Relaxed surfaces of TiO2 (I4/mmm)

Miller indices refer to the conventional cell with roughly a = 8.5 Å, c = 3.8 Å. A slab's termination, or an adsorbate's site, needn't be the most stable one. Unless it was free, the lattice is the bulk crystal's, which may come from another functional.

A (110) slab with H2O added as an adsorbate (2 H, 33 O and 16 Ti atoms), relaxed in r2SCAN+U with the first 14 atoms held:
51
Lattice="1.8879 6.1534 0 -7.5517 0 0 0 0 25.1506" pbc="T T F"
O -5.67 0.004 6.022
O -1.894 0.004 6.022
O -3.782 2.263 6.093
O -0.006 2.263 6.093
O -5.67 3.898 6.093
O -1.894 3.898 6.093
Ti -5.671 1.814 6.444
Ti -1.895 1.814 6.444
Ti -3.781 4.347 6.444
Ti -0.005 4.347 6.444
O -5.671 1.858 8.236
O -1.895 1.858 8.236
O -3.781 4.303 8.236
O -0.006 4.303 8.236
Ti -5.703 1.784 10.044
Ti -1.865 1.769 10.045
Ti -0.009 4.346 10.026
Ti -3.78 4.366 10.035
O -5.698 0.002 10.272
O -0.003 2.223 10.297
O 0.034 6.151 10.274
O -3.778 2.159 10.398
O -5.667 4.004 10.404
O -1.894 4.025 10.388
O -3.78 4.015 12.244
O -5.676 2.146 12.29
O -1.881 2.186 12.269
O -0.003 3.976 12.289
O -3.765 0.007 12.351
O -0.027 0.038 12.437
Ti -3.789 1.792 12.529
Ti -5.666 4.425 12.558
Ti -1.894 4.368 12.571
Ti -0.01 1.843 12.818
O -3.712 1.862 14.369
O -5.639 4.242 14.372
O -1.876 4.315 14.389
O -0.083 1.854 14.555
Ti -3.803 1.829 16.115
Ti -5.646 4.295 16.135
Ti -1.831 4.406 16.162
Ti 0.153 1.732 16.507
O -5.593 2.238 16.524
O -3.727 3.847 16.479
O 0.013 3.91 16.499
O -3.77 0.01 16.595
O -5.527 6.059 16.594
O -1.921 2.209 16.715
H -1.734 2.104 17.682
O -0.159 1.894 18.4
H -0.011 1.079 18.887

A (110) slab with H2O added as an adsorbate (2 H, 33 O and 16 Ti atoms), relaxed in r2SCAN+U with the first 14 atoms held:
51
Lattice="1.8879 6.1534 0 -7.5517 0 0 0 0 25.1506" pbc="T T F"
O -5.67 0.004 6.022
O -1.894 0.004 6.022
O -3.782 2.263 6.093
O -0.006 2.263 6.093
O -5.67 3.898 6.093
O -1.894 3.898 6.093
Ti -5.671 1.814 6.444
Ti -1.895 1.814 6.444
Ti -3.781 4.347 6.444
Ti -0.005 4.347 6.444
O -5.671 1.858 8.236
O -1.895 1.858 8.236
O -3.781 4.303 8.236
O -0.006 4.303 8.236
Ti -5.68 1.786 10.041
Ti -1.885 1.783 10.041
Ti -3.781 4.37 10.035
Ti -0.007 4.365 10.033
O -5.679 0.003 10.276
O -1.885 0.002 10.278
O -3.782 2.163 10.388
O -0.006 2.181 10.364
O -5.669 4.006 10.392
O -1.894 4.009 10.386
O -5.674 2.161 12.277
O -1.89 2.171 12.273
O -3.781 4.007 12.26
O -0.006 3.998 12.276
O -3.778 0.011 12.365
O -0.01 0.024 12.393
Ti -3.784 1.797 12.598
Ti -5.668 4.396 12.59
Ti -1.895 4.38 12.598
Ti -0.006 1.813 12.683
O -3.762 1.854 14.406
O -5.66 4.287 14.392
O -1.903 4.314 14.405
O -0.025 1.858 14.472
Ti -3.773 1.816 16.19
Ti -5.667 4.329 16.175
Ti -1.894 4.356 16.19
Ti 0.02 1.819 16.303
O -5.654 2.259 16.54
O -3.783 3.904 16.549
O -0.008 3.911 16.535
O -3.777 0.007 16.647
O -1.917 2.279 16.598
O -5.655 6.125 16.63
O -0.142 1.801 18.599
H -1.104 1.908 18.604
H -0.004 0.85 18.699

A (110) slab with NH3 added as an adsorbate (3 H, 1 N, 32 O and 16 Ti atoms), relaxed in r2SCAN+U with the first 14 atoms held:
52
Lattice="1.8879 6.1534 0 -7.5517 0 0 0 0 25.1506" pbc="T T F"
O -5.67 0.004 6.022
O -1.894 0.004 6.022
O -3.782 2.263 6.093
O -0.006 2.263 6.093
O -5.67 3.898 6.093
O -1.894 3.898 6.093
Ti -5.671 1.814 6.444
Ti -1.895 1.814 6.444
Ti -3.781 4.347 6.444
Ti -0.005 4.347 6.444
O -5.671 1.858 8.236
O -1.895 1.858 8.236
O -3.781 4.303 8.236
O -0.006 4.303 8.236
Ti -5.685 1.784 10.044
Ti -1.881 1.779 10.042
Ti -3.78 4.365 10.033
Ti -0.009 4.358 10.03
O -5.68 0.005 10.271
O -1.874 0.004 10.272
O -0.004 2.205 10.341
O -3.778 2.177 10.385
O -5.668 4.016 10.396
O -1.894 4.02 10.387
O -5.672 2.163 12.265
O -1.888 2.187 12.275
O -3.781 4.012 12.26
O -0.006 3.994 12.278
O -3.772 0.021 12.36
O -0.018 0.04 12.404
Ti -3.784 1.81 12.586
Ti -5.666 4.42 12.567
Ti -1.893 4.39 12.585
Ti -0.001 1.841 12.709
O -3.777 1.864 14.401
O -5.665 4.282 14.379
O -1.891 4.338 14.398
O -0.009 1.88 14.478
Ti -3.775 1.838 16.18
Ti -5.669 4.32 16.15
Ti -1.884 4.373 16.178
Ti -0.016 1.793 16.34
O -3.77 3.909 16.546
O -3.781 0.026 16.65
O -5.645 2.3 16.564
O -1.902 2.296 16.572
O -0.004 3.949 16.557
O -5.645 6.129 16.614
N 0.012 1.881 18.623
H 0.008 2.85 18.914
H -6.702 1.427 18.96
H -0.804 1.412 18.992

A (110) slab with NH3 added as an adsorbate (3 H, 1 N, 32 O and 16 Ti atoms), relaxed in r2SCAN+U with the first 14 atoms held:
52
Lattice="1.8879 6.1534 0 -7.5517 0 0 0 0 25.1506" pbc="T T F"
O -5.67 0.004 6.022
O -1.894 0.004 6.022
O -3.782 2.263 6.093
O -0.006 2.263 6.093
O -5.67 3.898 6.093
O -1.894 3.898 6.093
Ti -5.671 1.814 6.444
Ti -1.895 1.814 6.444
Ti -3.781 4.347 6.444
Ti -0.005 4.347 6.444
O -5.671 1.858 8.236
O -1.895 1.858 8.236
O -3.781 4.303 8.236
O -0.006 4.303 8.236
Ti -5.683 1.783 10.043
Ti -1.882 1.78 10.041
Ti -3.781 4.368 10.034
Ti -0.008 4.362 10.032
O -5.682 0.001 10.276
O -1.882 0 10.278
O -3.782 2.163 10.387
O -0.007 2.187 10.353
O -5.669 4.009 10.395
O -1.895 4.011 10.388
O -5.674 2.154 12.268
O -1.891 2.173 12.277
O -3.781 4.008 12.261
O -0.006 3.994 12.277
O -3.775 0.009 12.361
O -0.014 0.026 12.403
Ti -3.786 1.795 12.593
Ti -5.669 4.403 12.58
Ti -1.896 4.378 12.594
Ti -0.004 1.821 12.705
O -3.779 1.845 14.405
O -5.666 4.268 14.387
O -1.898 4.323 14.405
O -0.009 1.868 14.478
Ti -3.778 1.813 16.186
Ti -5.674 4.307 16.162
Ti -1.892 4.354 16.186
Ti -0.015 1.784 16.335
O -5.651 2.266 16.568
O -1.914 2.269 16.571
O -3.779 3.899 16.555
O -0.011 3.925 16.568
O -5.667 6.11 16.618
O -3.788 0.006 16.665
N 0.002 1.832 18.621
H -6.725 1.342 18.942
H -0.824 1.356 18.961
H 0.014 2.78 18.974

A (110) slab (32 O and 16 Ti atoms), relaxed in r2SCAN+U with the first 14 atoms held:
48
Lattice="1.8879 6.1534 0 -7.5517 0 0 0 0 25.1506" pbc="T T F"
O -5.67 0.004 6.022
O -1.894 0.004 6.022
O -3.782 2.263 6.093
O -0.006 2.263 6.093
O -5.67 3.898 6.093
O -1.894 3.898 6.093
Ti -5.671 1.814 6.444
Ti -1.895 1.814 6.444
Ti -3.781 4.347 6.444
Ti -0.005 4.347 6.444
O -5.671 1.858 8.236
O -1.895 1.858 8.236
O -3.781 4.303 8.236
O -0.006 4.303 8.236
Ti -5.671 1.787 10.037
Ti -1.895 1.788 10.037
Ti -3.782 4.372 10.037
Ti -0.006 4.372 10.037
O -5.67 0.003 10.277
O -1.894 0.003 10.276
O -3.783 2.162 10.383
O -0.007 2.162 10.382
O -5.67 3.999 10.384
O -1.894 3.999 10.384
O -5.67 2.162 12.269
O -1.895 2.162 12.27
O -3.782 3.999 12.27
O -0.006 3.998 12.27
O -3.782 0.004 12.375
O -0.007 0.003 12.377
Ti -3.782 1.789 12.615
Ti -0.007 1.789 12.614
Ti -5.67 4.372 12.615
Ti -1.894 4.373 12.615
O -3.784 1.857 14.416
O -0.007 1.86 14.415
O -5.669 4.304 14.417
O -1.895 4.304 14.416
Ti -3.783 1.814 16.209
Ti -0.007 1.813 16.207
Ti -5.67 4.345 16.209
Ti -1.894 4.347 16.208
O -3.783 0.004 16.632
O -0.007 0.004 16.629
O -5.671 2.263 16.558
O -1.894 2.262 16.558
O -3.782 3.896 16.56
O -0.007 3.898 16.559
